Sn6AsP5 (Cm)

Sn6AsP5 was built from SiP (C2/m; itself a constructed crystal) by replacing Si by Sn, then replacing 16.7% of the P by As in an ordered pattern.

Method
r2SCAN+rVV10: meta-GGA DFT (our DFT code), gave the structure
HSE06: hybrid DFT (our DFT code), at the r2SCAN+rVV10 geometry
rVV10: plane-wave DFT (our DFT code), relaxed for itself

Computing times, on virtual CPUs of a shared AMD EPYC server
Method | k-points | One run
r2SCAN+rVV10 (our DFT code) | 6×6×3 | 62 s on 2 CPUs
rVV10 (our DFT code) | 6×6×3 | 76 s on 1 CPU
SCAN+rVV10 (VASP) | 6×6×3 | not given
HSE06 (our DFT code) | 4×4×2 | 72 s on 2 CPUs
One run is the wall time to compute the 12-atom cell from scratch, at fixed geometry with those k-points, plus any analysis of its bands, orbitals and charges, which differs between methods.

The formation energy's elemental references include orthorhombic P.

Structure
The crystal is monoclinic (Cm). Its primitive cell in fractional coordinates:
a, b, c = 3.957, 8.321, 9.824 Å; α, β, γ = 97.69°, 90°, 103.75°
Sn 0.9237 0.8475 0.9076
Sn 0.0729 0.1458 0.0996
Sn 0.7574 0.5147 0.2748
Sn 0.2431 0.4862 0.7214
Sn 0.6258 0.2516 0.4381
Sn 0.3749 0.7498 0.5582
As 0.9721 0.9442 0.6579
P 0.0347 0.0694 0.3457
P 0.6637 0.3274 0.0442
P 0.3314 0.6627 0.9566
P 0.6426 0.2852 0.6998
P 0.3577 0.7155 0.2962

Properties
Property | Method and value
Band gap (eV) | r2SCAN+rVV10 gives 0.46, HSE06 gives 0.76, rVV10 gives 0.06
Formation energy (eV/atom) | r2SCAN+rVV10 gives −0.003, rVV10 gives 0.015
Volume per atom (Å³) | r2SCAN+rVV10 gives 25.93, rVV10 gives 27.14
Bulk modulus (GPa) | rVV10 gives 34
Harmonic-mean electron mass (m_e) | r2SCAN+rVV10 gives 0.107

In r2SCAN+rVV10 the valence edge is mainly P p and Sn p.

Stability
At 0 K, r2SCAN+rVV10 finds no imaginary vibration at the zone centre.